Relaxed structures: I41/amd TiO2(101) on F-43m AlSb(110)

4 cells of TiO2(101) on 3 of AlSb(110), with [010] along [1-1-2]; the film is strained by +4.3% and −0.3% in the plane and −1.7% along its normal. The learned potential PET-MAD placed the film on the substrate, for up to three pairs of terminations. DFT then relaxed up to 6 Å on each side of the interface, with the rest of the substrate held and the rest of the film rigid, and the same atoms of each slab alone.

The strained slab of I41/amd TiO2(101) alone (96 O and 48 Ti atoms), relaxed in r2SCAN+rVV10:
144
Lattice="4.3594 6.1652 0 -8.7189 6.1652 0 0 0 33.6" pbc="T T F"
O -2.914 3.56 7.041
O -0.735 6.643 7.041
O -6.184 8.184 7.041
O -4.004 11.267 7.041
O -0.319 1.724 7.732
O 1.861 4.806 7.732
O -3.588 6.348 7.732
O -1.409 9.43 7.732
Ti 1.228 2.942 7.896
Ti -4.222 4.483 7.896
Ti 3.407 6.024 7.896
Ti -2.042 7.566 7.896
O -0.446 4.126 8.337
O -5.895 5.668 8.337
O 1.734 7.209 8.337
O -3.716 8.75 8.337
Ti -1.877 2.825 8.42
Ti 0.303 5.907 8.42
Ti -5.146 7.448 8.42
Ti -2.967 10.531 8.42
O -3.427 3.917 9.388
O -1.247 7 9.388
O -6.697 8.541 9.388
O -4.517 11.623 9.388
O -1.591 2.627 10.435
O 0.589 5.709 10.435
O -4.861 7.251 10.435
O -2.681 10.333 10.435
Ti -3.043 3.65 11.268
Ti -0.864 6.732 11.268
Ti -6.313 8.274 11.268
Ti -4.133 11.356 11.268
O -2.319 5.447 11.431
O -7.768 6.988 11.431
O -0.139 8.529 11.431
O -5.588 10.071 11.431
O 0.803 3.242 11.856
O -4.646 4.783 11.856
O 2.983 6.324 11.856
O -2.467 7.866 11.856
Ti -0.605 1.923 12.014
Ti 1.574 5.006 12.014
Ti -3.875 6.547 12.014
Ti -1.695 9.63 12.014
O -2.142 2.994 12.775
O 0.038 6.077 12.775
O -5.412 7.618 12.775
O -3.232 10.701 12.775
O -0.349 1.759 13.91
O 1.831 4.842 13.91
O -3.619 6.383 13.91
O -1.439 9.466 13.91
Ti -1.884 2.829 14.666
Ti 0.296 5.911 14.666
Ti -5.154 7.452 14.666
Ti -2.974 10.535 14.666
O -1.127 4.604 14.843
O -6.576 6.146 14.843
O 1.053 7.687 14.843
O -4.396 9.228 14.843
O -3.443 3.931 15.299
O -1.263 7.013 15.299
O -6.713 8.555 15.299
O -4.533 11.637 15.299
Ti 0.586 1.081 15.471
Ti 2.765 4.164 15.471
Ti -2.684 5.705 15.471
Ti -0.504 8.787 15.471
O -0.951 2.152 16.231
O 1.229 5.235 16.231
O -4.221 6.776 16.231
O -2.041 9.859 16.231
O -2.428 5.541 17.367
O -7.877 7.082 17.367
O -0.248 8.623 17.367
O -5.697 10.165 17.367
Ti -0.693 1.986 18.123
Ti 1.487 5.069 18.123
Ti -3.963 6.61 18.123
Ti -1.783 9.693 18.123
O 0.064 3.762 18.3
O -5.385 5.303 18.3
O 2.244 6.845 18.3
O -3.205 8.386 18.3
O -2.252 3.088 18.755
O -0.072 6.171 18.755
O -5.522 7.712 18.755
O -3.342 10.795 18.755
Ti -1.493 4.863 18.928
Ti -6.942 6.404 18.928
Ti 0.687 7.945 18.928
Ti -4.762 9.487 18.928
O 0.24 1.31 19.688
O 2.42 4.393 19.688
O -3.029 5.934 19.688
O -0.85 9.016 19.688
O -1.237 4.699 20.823
O -6.686 6.24 20.823
O 0.943 7.781 20.823
O -4.506 9.323 20.823
Ti 0.498 1.144 21.58
Ti 2.678 4.227 21.58
Ti -2.772 5.768 21.58
Ti -0.592 8.851 21.58
O 1.256 2.92 21.757
O -4.194 4.461 21.757
O 3.435 6.003 21.757
O -2.014 7.544 21.757
O -1.063 2.25 22.156
O 1.116 5.333 22.156
O -4.333 6.874 22.156
O -2.153 9.957 22.156
Ti -0.334 4.044 22.323
Ti -5.783 5.585 22.323
Ti 1.846 7.126 22.323
Ti -3.603 8.668 22.323
O -1.791 5.072 23.159
O -7.24 6.613 23.159
O 0.389 8.154 23.159
O -5.06 9.696 23.159
O 0.035 3.784 24.204
O -5.415 5.326 24.204
O 2.215 6.867 24.204
O -3.235 8.408 24.204
Ti -1.494 4.862 25.183
Ti -6.944 6.403 25.183
Ti 0.685 7.944 25.183
Ti -4.764 9.486 25.183
O -2.932 3.57 25.255
O -0.752 6.652 25.255
O -6.202 8.194 25.255
O -4.022 11.276 25.255
Ti 0.847 3.207 25.681
Ti -4.602 4.748 25.681
Ti 3.027 6.29 25.681
Ti -2.422 7.831 25.681
O 0.205 1.35 25.867
O 2.385 4.432 25.867
O -3.064 5.974 25.867
O -0.884 9.056 25.867
O -0.458 4.133 26.555
O -5.907 5.674 26.555
O 1.722 7.215 26.555
O -3.728 8.757 26.555
